Relaxed structures from a DFT study of these cases:
- rutile TiO2 with 2 N for O and 1 O vacancy in 16 formula units; lowest arrangement found, stress-free
- anatase TiO2 with 2 N for O and 1 O vacancy in 16 formula units; lowest arrangement found, stress-free
- α-PbO2-type TiO2 with 2 N for O and 1 O vacancy in 16 formula units; lowest arrangement found, stress-free

They can include metastable forms, forms that only their symmetry keeps from distorting, and reference structures, such as a clean host or a free molecule. Many lattices were held, and may come from another functional. Learned potentials proposed many of the starting structures, and made any amorphous part.

A crystal, started in the rutile structure (Ti16N2O29), loosely relaxed in PBEsol with the lattice free:
{"group": "Fmm2", "cell": {"a": 11.835, "b": 12.885, "c": 13.199}, "sites": [["N", "4a", 0, 0, 0.5241], ["N", "4a", 0, 0, 0.7177], ["O", "4a", 0, 0, 0.2161], ["O", "8b", 0.25, 0.25, 0.278], ["O", "8b", 0.25, 0.25, 0.4722], ["O", "8c", 0, 0.2475, 0.4723], ["O", "8c", 0, 0.2495, 0.7779], ["O", "8d", 0.2434, 0, 0.0335], ["O", "8d", 0.2439, 0, 0.7321], ["O", "16e", 0.1223, 0.0973, 0.8815], ["O", "16e", 0.1235, 0.1491, 0.1231], ["O", "16e", 0.1263, 0.1546, 0.6242], ["O", "16e", 0.1272, 0.0975, 0.3743], ["Ti", "4a", 0, 0, 0.3818], ["Ti", "4a", 0, 0, 0.8524], ["Ti", "8b", 0.25, 0.25, 0.1148], ["Ti", "8c", 0, 0.2494, 0.1149], ["Ti", "8d", 0.1172, 0, 0.6194], ["Ti", "8d", 0.1411, 0, 0.1497], ["Ti", "8d", 0.2436, 0, 0.8913], ["Ti", "16e", 0.125, 0.2471, 0.3687]]}

A crystal, started in the rutile structure (Ti16N2O29), loosely relaxed in PBEsol with the lattice free:
{"group": "Cm", "cell": {"a": 11.828, "b": 12.912, "c": 8.83, "beta": 131.99}, "sites": [["N", "2a", 0.3866, 0.5, 0.2965], ["N", "2a", 0.4091, 0, 0.2965], ["O", "2a", 0.0888, 0.5, 0.6875], ["O", "2a", 0.0977, 0, 0.6875], ["O", "2a", 0.1543, 0, 0.3094], ["O", "2a", 0.1595, 0.5, 0.3197], ["O", "2a", 0.3534, 0.5, 0.7078], ["O", "4b", 0.0987, 0.2504, 0.1975], ["O", "4b", 0.1126, 0.4032, 0.9877], ["O", "4b", 0.1251, 0.0975, 0.9993], ["O", "4b", 0.1279, 0.1506, 0.5047], ["O", "4b", 0.1294, 0.3462, 0.5077], ["O", "4b", 0.1536, 0.2501, 0.8086], ["O", "4b", 0.3493, 0.2499, 0.1987], ["O", "4b", 0.3734, 0.4025, 0.9995], ["O", "4b", 0.374, 0.0969, 0.9876], ["O", "4b", 0.376, 0.1506, 0.5049], ["O", "4b", 0.3775, 0.3462, 0.5077], ["O", "4b", 0.4035, 0.252, 0.8086], ["Ti", "2a", 0.0027, 0, 0.007], ["Ti", "2a", 0.0246, 0.5, 0.0506], ["Ti", "2a", 0.0881, 0, 0.4598], ["Ti", "2a", 0.1342, 0.5, 0.5236], ["Ti", "2a", 0.2483, 0.5, 0.0023], ["Ti", "2a", 0.2525, 0, 0.0022], ["Ti", "2a", 0.3708, 0, 0.4599], ["Ti", "2a", 0.3884, 0.5, 0.5238], ["Ti", "4b", 0.1173, 0.2503, 0.9922], ["Ti", "4b", 0.2445, 0.2486, 0.4904], ["Ti", "4b", 0.368, 0.2496, 0.9919], ["Ti", "4b", 0.4942, 0.2499, 0.4898]]}

A crystal, started in the rutile structure (Ti16N2O29), loosely relaxed in PBEsol with the lattice free:
{"group": "Fmm2", "cell": {"a": 11.826, "b": 12.888, "c": 13.205}, "sites": [["N", "8d", 0.2431, 0, 0.3402], ["O", "4a", 0, 0, 0.1538], ["O", "4a", 0, 0, 0.6586], ["O", "4a", 0, 0, 0.8528], ["O", "8b", 0.25, 0.25, 0.0953], ["O", "8b", 0.25, 0.25, 0.4006], ["O", "8c", 0, 0.2483, 0.9015], ["O", "8c", 0, 0.2499, 0.5954], ["O", "8d", 0.2363, 0, 0.6464], ["O", "16e", 0.1197, 0.0971, 0.495], ["O", "16e", 0.1238, 0.15, 0.2478], ["O", "16e", 0.1241, 0.1541, 0.75], ["O", "16e", 0.126, 0.0971, 0.0007], ["Ti", "4a", 0, 0, 0.0063], ["Ti", "4a", 0, 0, 0.5255], ["Ti", "8b", 0.25, 0.25, 0.2578], ["Ti", "8c", 0, 0.2485, 0.2577], ["Ti", "8d", 0.1251, 0, 0.7623], ["Ti", "8d", 0.1442, 0, 0.2246], ["Ti", "8d", 0.2446, 0, 0.4813], ["Ti", "16e", 0.1245, 0.2487, 0.0044]]}

A crystal, started in the rutile structure (Ti16N2O29), loosely relaxed in PBEsol with the lattice free:
{"group": "Cm", "cell": {"a": 11.828, "b": 12.89, "c": 8.848, "beta": 131.87}, "sites": [["N", "2a", 0.468, 0.5, 0.1835], ["N", "2a", 0.4698, 0, 0.1871], ["O", "2a", 0.0294, 0.5, 0.8154], ["O", "2a", 0.0387, 0, 0.8153], ["O", "2a", 0.2232, 0, 0.2117], ["O", "2a", 0.2411, 0.5, 0.2117], ["O", "2a", 0.2766, 0.5, 0.8003], ["O", "4b", 0.0011, 0.4027, 0.5042], ["O", "4b", 0.0117, 0.0971, 0.5139], ["O", "4b", 0.0275, 0.2503, 0.3033], ["O", "4b", 0.2236, 0.2518, 0.6937], ["O", "4b", 0.2491, 0.346, 0.996], ["O", "4b", 0.2498, 0.15, 0.9968], ["O", "4b", 0.255, 0.0971, 0.514], ["O", "4b", 0.2558, 0.4027, 0.5041], ["O", "4b", 0.2779, 0.2499, 0.3039], ["O", "4b", 0.4735, 0.2501, 0.6935], ["O", "4b", 0.4995, 0.346, 0.996], ["O", "4b", 0.4998, 0.15, 0.997], ["Ti", "2a", 0.0419, 0.5, 0.048], ["Ti", "2a", 0.1041, 0, 0.4553], ["Ti", "2a", 0.1117, 0.5, 0.4706], ["Ti", "2a", 0.2528, 0.5, 0.9879], ["Ti", "2a", 0.2588, 0, 0.0479], ["Ti", "2a", 0.388, 0, 0.5316], ["Ti", "2a", 0.3963, 0.5, 0.5315], ["Ti", "2a", 0.4877, 0.5, 0.9877], ["Ti", "4b", 0.0104, 0.2519, 0.5117], ["Ti", "4b", 0.1339, 0.2499, 0.0146], ["Ti", "4b", 0.2604, 0.2518, 0.5115], ["Ti", "4b", 0.384, 0.2481, 0.0148]]}

A crystal, started in the rutile structure (Ti16N2O29), relaxed in PBEsol with the lattice free:
{"group": "Cm", "cell": {"a": 11.83, "b": 12.911, "c": 8.827, "beta": 131.91}, "sites": [["N", "2a", 0.2155, 0, 0.7022], ["N", "2a", 0.4556, 0.5, 0.675], ["O", "2a", 0.0202, 0.5, 0.3087], ["O", "2a", 0.0289, 0, 0.306], ["O", "2a", 0.2321, 0.5, 0.7015], ["O", "2a", 0.2668, 0.5, 0.2856], ["O", "2a", 0.4639, 0, 0.6809], ["O", "4b", 0.0033, 0.097, 0.0061], ["O", "4b", 0.019, 0.2491, 0.7959], ["O", "4b", 0.2157, 0.2519, 0.186], ["O", "4b", 0.2388, 0.3462, 0.4857], ["O", "4b", 0.2428, 0.1502, 0.4877], ["O", "4b", 0.2443, 0.4029, 0.9914], ["O", "4b", 0.2474, 0.0976, 0.0088], ["O", "4b", 0.2698, 0.2487, 0.7957], ["O", "4b", 0.4653, 0.2507, 0.186], ["O", "4b", 0.4896, 0.3455, 0.4861], ["O", "4b", 0.4927, 0.1495, 0.4931], ["O", "4b", 0.4955, 0.0974, 0.9972], ["Ti", "2a", 0.0349, 0.5, 0.5361], ["Ti", "2a", 0.0955, 0, 0.9463], ["Ti", "2a", 0.1192, 0.5, 0.9838], ["Ti", "2a", 0.2388, 0.5, 0.4679], ["Ti", "2a", 0.2485, 0, 0.5341], ["Ti", "2a", 0.3735, 0, 0.0032], ["Ti", "2a", 0.3889, 0.5, 0.0227], ["Ti", "2a", 0.494, 0.5, 0.4978], ["Ti", "4b", 0.0025, 0.2515, 0.0008], ["Ti", "4b", 0.1273, 0.2486, 0.5041], ["Ti", "4b", 0.253, 0.2477, 0.0027], ["Ti", "4b", 0.3764, 0.2489, 0.5031]]}

A crystal, started in the rutile structure (Ti16N2O29), relaxed in r2SCAN+rVV10 with the lattice free:
{"group": "Cm", "cell": {"a": 11.872, "b": 12.898, "c": 8.83, "beta": 132.13}, "sites": [["N", "2a", 0.217, 0, 0.7022], ["N", "2a", 0.4577, 0.5, 0.6771], ["O", "2a", 0.0218, 0.5, 0.3089], ["O", "2a", 0.0283, 0, 0.3057], ["O", "2a", 0.2322, 0.5, 0.7018], ["O", "2a", 0.2674, 0.5, 0.2865], ["O", "2a", 0.4644, 0, 0.681], ["O", "4b", 0.004, 0.0972, 0.0076], ["O", "4b", 0.02, 0.249, 0.7961], ["O", "4b", 0.216, 0.2523, 0.1863], ["O", "4b", 0.2398, 0.3463, 0.4864], ["O", "4b", 0.2429, 0.1503, 0.4869], ["O", "4b", 0.2447, 0.4028, 0.9915], ["O", "4b", 0.2484, 0.0975, 0.0101], ["O", "4b", 0.2706, 0.2488, 0.7957], ["O", "4b", 0.4655, 0.2504, 0.1863], ["O", "4b", 0.4905, 0.3454, 0.4866], ["O", "4b", 0.4926, 0.1493, 0.4919], ["O", "4b", 0.4962, 0.0975, 0.9973], ["Ti", "2a", 0.0346, 0.5, 0.536], ["Ti", "2a", 0.0962, 0, 0.9487], ["Ti", "2a", 0.1185, 0.5, 0.9861], ["Ti", "2a", 0.2405, 0.5, 0.4704], ["Ti", "2a", 0.249, 0, 0.5334], ["Ti", "2a", 0.3724, 0, 0.0044], ["Ti", "2a", 0.3879, 0.5, 0.0223], ["Ti", "2a", 0.4957, 0.5, 0.4995], ["Ti", "4b", 0.1249, 0.2489, 0.501], ["Ti", "4b", 0.25, 0.2488, 0.0013], ["Ti", "4b", 0.3743, 0.2491, 0.5005], ["Ti", "4b", 0.4994, 0.2486, 0.9991]]}

A crystal, started in the rutile structure (Ti16N2O29), relaxed in LDA with the lattice free:
{"group": "Cm", "cell": {"a": 11.747, "b": 12.802, "c": 8.747, "beta": 132.07}, "sites": [["N", "2a", 0.2171, 0, 0.7036], ["N", "2a", 0.4573, 0.5, 0.6778], ["O", "2a", 0.021, 0.5, 0.3097], ["O", "2a", 0.0288, 0, 0.3065], ["O", "2a", 0.2344, 0.5, 0.7033], ["O", "2a", 0.2682, 0.5, 0.2864], ["O", "2a", 0.4646, 0, 0.6816], ["O", "4b", 0.0044, 0.0974, 0.0081], ["O", "4b", 0.0202, 0.249, 0.7964], ["O", "4b", 0.2168, 0.2522, 0.1877], ["O", "4b", 0.2398, 0.3465, 0.4864], ["O", "4b", 0.2432, 0.15, 0.4874], ["O", "4b", 0.2447, 0.4027, 0.9913], ["O", "4b", 0.2488, 0.0978, 0.0108], ["O", "4b", 0.2712, 0.2487, 0.7963], ["O", "4b", 0.4663, 0.2507, 0.188], ["O", "4b", 0.4907, 0.3457, 0.4873], ["O", "4b", 0.4934, 0.1492, 0.4932], ["O", "4b", 0.4969, 0.0976, 0.9987], ["Ti", "2a", 0.0357, 0.5, 0.5376], ["Ti", "2a", 0.0974, 0, 0.9505], ["Ti", "2a", 0.1177, 0.5, 0.9852], ["Ti", "2a", 0.2402, 0.5, 0.47], ["Ti", "2a", 0.2486, 0, 0.5331], ["Ti", "2a", 0.3732, 0, 0.0047], ["Ti", "2a", 0.387, 0.5, 0.0215], ["Ti", "2a", 0.4951, 0.5, 0.4991], ["Ti", "4b", 0.123, 0.2488, 0.4973], ["Ti", "4b", 0.2487, 0.2485, 0.9987], ["Ti", "4b", 0.3724, 0.249, 0.4967], ["Ti", "4b", 0.4981, 0.2491, 0.9968]]}

A crystal, started in the columbite structure (2 N, 29 O and 16 Ti atoms), loosely relaxed in PBEsol with the lattice free:
47
Lattice="4.5273 5.4773 -0.0093 4.5815 -5.5223 -0.0154 0.0267 -0.0055 -9.8078" pbc="T T T"
N 3.443 -3.371 -9.576
O 3.568 -0.631 -9.443
O 3.366 2.112 -9.372
O 8.24 -0.709 -9.306
Ti 2.526 -2.075 -8.762
Ti 4.536 -4.488 -8.676
Ti 6.89 -1.826 -8.573
Ti 4.557 0.942 -8.611
O 5.858 -3.475 -7.76
O 5.647 -0.677 -7.759
O 5.813 2.12 -7.8
O 3.344 -2.087 -7.009
O 3.502 0.627 -6.995
O 8.146 0.575 -6.977
O 3.321 3.389 -6.919
Ti 4.617 -0.974 -6.154
Ti 6.856 1.772 -6.161
Ti 2.291 1.767 -6.141
Ti 4.363 4.551 -5.883
O 5.785 3.401 -5.378
O 5.793 -2.127 -5.317
O 1.029 0.612 -5.323
O 5.603 0.644 -5.35
O 3.321 -3.401 -4.547
O 3.531 -0.655 -4.548
O 3.31 2.077 -4.514
O 8.022 -0.706 -4.447
Ti 2.276 -1.777 -3.737
Ti 4.514 0.92 -3.713
Ti 4.588 -4.518 -3.649
Ti 6.695 -1.954 -3.567
O 1.045 -0.648 -2.852
O 5.758 2.102 -2.935
N 5.792 -3.412 -2.794
O 5.585 -0.639 -2.843
O 3.309 -2.089 -2.136
O 3.527 0.637 -2.07
O 8.069 0.59 -2.069
O 3.315 3.398 -2.007
Ti 6.766 1.722 -1.367
Ti 4.558 -1.023 -1.234
Ti 2.305 1.772 -1.226
Ti 4.582 4.531 -1.237
O 5.847 -2.084 -0.361
O 5.607 0.633 -0.416
O 5.786 3.366 -0.441
O 1.089 0.616 -0.319

A crystal, started in the columbite structure (2 N, 29 O and 16 Ti atoms), loosely relaxed in PBEsol with the lattice free:
47
Lattice="4.522 5.4774 -0.0104 4.5817 -5.5269 -0.0123 0.0245 -0.0017 -9.8016" pbc="T T T"
N 3.435 -3.371 -9.558
O 3.55 -0.63 -9.428
O 3.354 2.103 -9.39
O 8.224 -0.708 -9.312
Ti 2.498 -2.081 -8.759
Ti 4.516 -4.492 -8.65
Ti 4.562 0.926 -8.575
Ti 6.897 -1.826 -8.536
O 5.849 -3.464 -7.768
O 5.628 -0.674 -7.76
O 5.796 2.123 -7.79
O 3.324 -2.078 -6.992
O 3.518 0.622 -6.989
O 8.101 0.584 -6.987
O 3.322 3.416 -6.955
Ti 4.582 -0.968 -6.15
Ti 2.239 1.752 -6.124
Ti 6.848 1.765 -6.143
Ti 4.396 4.538 -5.85
O 5.793 -2.127 -5.29
N 0.998 0.578 -5.335
O 5.601 0.63 -5.331
O 5.772 3.353 -5.345
O 3.333 -3.402 -4.538
O 3.53 -0.653 -4.536
O 3.309 2.096 -4.503
O 8.01 -0.688 -4.397
Ti 4.619 -4.544 -3.729
Ti 2.277 -1.772 -3.71
Ti 4.5 0.942 -3.721
Ti 6.717 -1.895 -3.594
O 5.759 2.091 -2.926
O 5.82 -3.429 -2.808
O 5.585 -0.675 -2.841
O 1.061 -0.644 -2.823
O 3.327 -2.1 -2.131
O 8.071 0.583 -2.059
O 3.513 0.65 -2.066
O 3.302 3.392 -2.025
Ti 6.786 1.702 -1.371
Ti 4.561 -1.021 -1.19
Ti 2.327 1.76 -1.172
Ti 4.556 4.534 -1.241
O 5.844 -2.106 -0.395
O 5.599 0.618 -0.417
O 5.771 3.373 -0.434
O 1.087 0.628 -0.329

A crystal, started in the columbite structure (2 N, 29 O and 16 Ti atoms), loosely relaxed in PBEsol with the lattice free:
47
Lattice="4.5171 5.47 0.0037 4.6102 -5.5471 -0.0502 0.0503 -0.0482 -9.8273" pbc="T T T"
O 8.162 -0.755 -9.503
O 3.368 2.054 -9.458
N 3.412 -3.513 -9.4
O 3.6 -0.712 -9.42
Ti 4.876 -4.675 -8.866
Ti 2.482 -2.12 -8.698
Ti 6.888 -1.845 -8.614
Ti 4.546 0.877 -8.635
O 5.886 -3.441 -7.849
O 5.675 -0.694 -7.756
O 0.841 -0.514 -7.667
O 5.789 2.018 -7.734
O 3.51 0.619 -6.99
O 3.262 3.412 -6.95
O 3.358 -2.165 -6.934
Ti 2.283 1.768 -6.168
Ti 4.59 -0.969 -6.149
Ti 6.621 2.042 -5.983
Ti 4.589 4.47 -6.045
O 5.795 -2.152 -5.353
O 0.921 0.697 -5.359
O 5.584 0.585 -5.307
N 5.712 3.339 -5.177
O 8.024 -0.66 -4.593
O 3.341 -3.408 -4.501
O 3.521 -0.668 -4.525
O 3.271 2.068 -4.541
Ti 6.779 -1.801 -3.763
Ti 4.561 -4.562 -3.727
Ti 4.568 0.981 -3.721
Ti 2.342 -1.756 -3.581
O 5.835 -3.442 -2.915
O 5.609 -0.689 -2.868
O 1.038 -0.635 -2.853
O 5.781 2.057 -2.816
O 3.523 0.631 -2.091
O 8.095 0.564 -2.097
O 3.299 3.382 -2.107
O 3.372 -2.14 -2.035
Ti 2.384 1.837 -1.321
Ti 4.612 -0.991 -1.184
Ti 6.885 1.691 -1.226
Ti 4.55 4.466 -1.247
O 1.136 0.617 -0.495
O 5.835 -2.144 -0.44
O 5.588 0.6 -0.393
O 5.776 3.359 -0.404

A crystal, started in the columbite structure (2 N, 29 O and 16 Ti atoms), loosely relaxed in PBEsol with the lattice free:
47
Lattice="4.5909 5.5301 -0.0266 4.5196 -5.4709 0.0009 0.0278 0.0245 -9.7993" pbc="T T T"
O 3.325 -3.304 -9.376
O 8.082 -0.568 -9.433
O 3.312 2.115 -9.421
Ti 4.542 -4.496 -8.582
Ti 6.842 -1.712 -8.62
Ti 4.667 1.076 -8.532
Ti 2.082 -2.032 -8.415
O 5.757 -3.323 -7.78
O 5.486 -0.623 -7.839
O 1.044 -0.582 -7.736
N 5.757 2.212 -7.622
O 3.472 0.65 -7.015
O 8.08 0.73 -6.981
O 3.319 3.466 -7.005
O 3.316 -2.073 -6.926
Ti 2.228 1.788 -6.2
Ti 4.637 4.544 -6.174
Ti 4.519 -0.907 -6.14
Ti 6.916 1.829 -6.039
O 5.794 -2.037 -5.346
O 1.05 0.686 -5.303
O 5.603 0.7 -5.316
O 5.842 3.482 -5.256
O 8.087 -0.575 -4.555
O 3.346 2.143 -4.581
O 3.53 -0.592 -4.511
O 3.33 -3.338 -4.43
Ti 6.948 -1.79 -3.8
Ti 4.594 1.061 -3.727
Ti 4.574 -4.503 -3.61
Ti 2.351 -1.739 -3.6
O 5.688 -0.577 -2.981
O 5.786 -3.333 -2.868
O 5.814 2.161 -2.858
O 1.039 -0.611 -2.832
O 3.544 0.676 -2.1
O 8.095 0.725 -2.053
O 3.37 3.431 -2.107
O 3.317 -1.982 -2.008
Ti 4.781 -0.88 -1.475
Ti 4.563 4.593 -1.272
Ti 2.295 1.794 -1.226
Ti 6.741 1.801 -1.183
O 5.792 -2.08 -0.45
O 1.084 0.643 -0.379
N 5.505 0.621 -0.412
O 5.821 3.468 -0.399

A crystal, started in the columbite structure (2 N, 29 O and 16 Ti atoms), loosely relaxed in PBEsol with the lattice free:
47
Lattice="4.5752 5.5205 0.0266 4.5277 -5.4811 0.0171 -0.0472 -0.0085 -9.8172" pbc="T T T"
O 3.221 -3.362 -9.386
O 7.99 -0.616 -9.399
O 3.275 2.081 -9.369
O 3.451 -0.685 -9.339
Ti 2.043 -1.81 -8.818
Ti 4.458 -4.513 -8.553
Ti 6.795 -1.768 -8.55
Ti 4.545 0.957 -8.553
O 0.987 -0.66 -7.817
O 5.807 2.133 -7.759
O 5.714 -3.376 -7.714
O 5.534 -0.661 -7.697
O 3.3 3.403 -6.954
O 3.477 0.607 -6.91
O 8.07 0.761 -6.945
Ti 2.259 1.836 -6.149
Ti 4.592 4.543 -6.12
Ti 6.724 1.771 -5.998
Ti 4.708 -0.662 -5.923
N 5.944 3.446 -5.412
O 5.755 -2.116 -5.255
O 1.044 0.647 -5.326
N 5.632 0.622 -5.115
O 3.327 -3.396 -4.509
O 8.071 -0.643 -4.488
O 3.298 2.111 -4.482
O 3.512 -0.606 -4.421
Ti 2.25 -1.822 -3.763
Ti 4.606 -4.524 -3.711
Ti 6.786 -1.73 -3.679
Ti 4.454 1.011 -3.545
O 1.012 -0.666 -2.874
O 5.766 -3.402 -2.812
O 5.784 2.123 -2.786
O 5.575 -0.656 -2.742
O 8.051 0.669 -2.05
O 3.31 3.402 -2.055
O 3.301 -2.128 -2.004
O 3.485 0.632 -1.949
Ti 4.454 4.621 -1.306
Ti 4.489 -0.998 -1.19
Ti 2.225 1.808 -1.154
Ti 6.813 1.789 -1.24
O 1.027 0.646 -0.406
O 5.727 3.425 -0.448
O 5.781 -2.091 -0.337
O 5.596 0.679 -0.336

A crystal, started in the columbite structure (2 N, 29 O and 16 Ti atoms), relaxed in PBEsol with the lattice free:
47
Lattice="4.5149 5.4712 -0.0096 4.5897 -5.5332 -0.0125 0.0239 -0.0026 -9.802" pbc="T T T"
N 3.431 -3.388 -9.537
O 3.554 -0.653 -9.407
O 3.341 2.078 -9.375
O 8.226 -0.743 -9.283
Ti 2.511 -2.093 -8.727
Ti 4.52 -4.513 -8.649
Ti 4.544 0.913 -8.591
Ti 6.873 -1.855 -8.537
O 5.788 2.095 -7.763
O 5.85 -3.503 -7.745
O 5.63 -0.704 -7.737
O 3.329 -2.101 -6.974
O 3.491 0.607 -6.972
O 8.116 0.571 -6.972
O 3.283 3.362 -6.913
Ti 4.597 -1.002 -6.119
Ti 6.828 1.744 -6.13
Ti 2.295 1.768 -6.135
Ti 4.363 4.565 -5.872
O 5.771 -2.162 -5.28
O 1.022 0.613 -5.302
O 5.58 0.621 -5.322
O 5.782 3.361 -5.33
O 3.333 -3.404 -4.512
O 3.52 -0.669 -4.52
O 3.284 2.051 -4.48
N 8.027 -0.694 -4.409
Ti 4.532 -4.569 -3.674
Ti 2.249 -1.788 -3.71
Ti 4.49 0.898 -3.69
Ti 6.773 -1.88 -3.613
O 5.746 2.069 -2.907
O 5.82 -3.477 -2.79
O 1.064 -0.659 -2.799
O 5.577 -0.69 -2.82
O 3.32 -2.121 -2.106
O 3.514 0.623 -2.039
O 8.073 0.579 -2.034
O 3.297 3.377 -1.997
Ti 6.765 1.702 -1.344
Ti 4.553 -1.046 -1.206
Ti 2.294 1.753 -1.201
Ti 4.565 4.502 -1.216
O 5.839 -2.128 -0.371
O 5.598 0.605 -0.391
O 5.765 3.341 -0.41
O 1.082 0.608 -0.316

A crystal, started in the columbite structure (2 N, 29 O and 16 Ti atoms), loosely relaxed in r2SCAN+rVV10 with the lattice free:
47
Lattice="4.5174 5.4779 -0.0119 4.5821 -5.5317 -0.0117 0.0255 0.0001 -9.8155" pbc="T T T"
N 3.421 -3.382 -9.536
O 3.55 -0.645 -9.427
O 3.346 2.086 -9.393
O 8.221 -0.735 -9.3
Ti 4.513 -4.508 -8.656
Ti 2.505 -2.077 -8.736
Ti 4.543 0.92 -8.602
Ti 6.871 -1.847 -8.55
O 5.84 -3.492 -7.754
O 5.778 2.113 -7.772
O 5.63 -0.694 -7.747
O 3.329 -2.102 -6.984
O 3.482 0.604 -6.986
O 8.109 0.579 -6.985
O 3.29 3.362 -6.929
Ti 4.594 -0.999 -6.128
Ti 2.291 1.769 -6.142
Ti 6.817 1.76 -6.136
Ti 4.362 4.571 -5.889
O 5.765 -2.161 -5.288
O 1.03 0.61 -5.309
O 5.577 0.625 -5.331
O 5.783 3.365 -5.334
O 3.334 -3.399 -4.519
O 3.517 -0.661 -4.527
O 3.288 2.061 -4.491
N 8.02 -0.682 -4.427
Ti 4.53 -4.566 -3.676
Ti 2.255 -1.786 -3.71
Ti 4.493 0.908 -3.693
Ti 6.778 -1.87 -3.622
O 5.745 2.079 -2.907
O 5.811 -3.466 -2.793
O 1.068 -0.653 -2.803
O 5.579 -0.679 -2.825
O 3.324 -2.123 -2.107
O 3.511 0.625 -2.046
O 8.068 0.585 -2.039
O 3.303 3.377 -2.004
Ti 6.763 1.709 -1.341
Ti 4.555 -1.038 -1.214
Ti 2.289 1.754 -1.203
Ti 4.566 4.506 -1.221
O 5.832 -2.128 -0.374
O 5.6 0.604 -0.39
O 5.762 3.342 -0.415
O 1.085 0.603 -0.313

A crystal, started in the columbite structure (2 N, 29 O and 16 Ti atoms), loosely relaxed in LDA with the lattice free:
47
Lattice="4.4864 5.4236 -0.0065 4.5448 -5.472 -0.0118 0.0198 -0.0048 -9.7325" pbc="T T T"
N 3.399 -3.347 -9.473
O 3.514 -0.638 -9.337
O 3.312 2.064 -9.304
O 8.152 -0.725 -9.216
Ti 2.476 -2.065 -8.664
Ti 4.478 -4.466 -8.585
Ti 6.816 -1.838 -8.478
Ti 4.512 0.902 -8.521
O 5.797 -3.459 -7.689
O 5.579 -0.684 -7.684
O 5.739 2.087 -7.705
O 3.297 -2.08 -6.924
O 3.467 0.602 -6.915
O 8.055 0.572 -6.919
O 3.259 3.331 -6.861
Ti 4.552 -0.979 -6.078
Ti 6.776 1.742 -6.082
Ti 2.272 1.759 -6.081
Ti 4.333 4.525 -5.833
O 1.014 0.604 -5.261
O 5.535 0.618 -5.281
O 5.739 3.33 -5.297
O 5.722 -2.14 -5.245
O 3.299 -3.362 -4.478
O 3.487 -0.657 -4.489
N 7.957 -0.673 -4.376
O 3.255 2.036 -4.442
Ti 2.229 -1.773 -3.684
Ti 4.463 0.884 -3.658
Ti 4.494 -4.523 -3.642
Ti 6.721 -1.863 -3.592
O 5.701 2.061 -2.887
O 5.765 -3.434 -2.765
O 5.527 -0.674 -2.801
O 1.051 -0.645 -2.782
O 3.286 -2.097 -2.094
O 3.488 0.616 -2.019
O 8.009 0.581 -2.011
O 3.274 3.345 -1.982
Ti 6.707 1.703 -1.328
Ti 4.509 -1.023 -1.197
Ti 2.277 1.746 -1.186
Ti 4.527 4.472 -1.205
O 5.789 -2.102 -0.37
O 5.552 0.602 -0.386
O 5.723 3.309 -0.409
O 1.077 0.597 -0.311
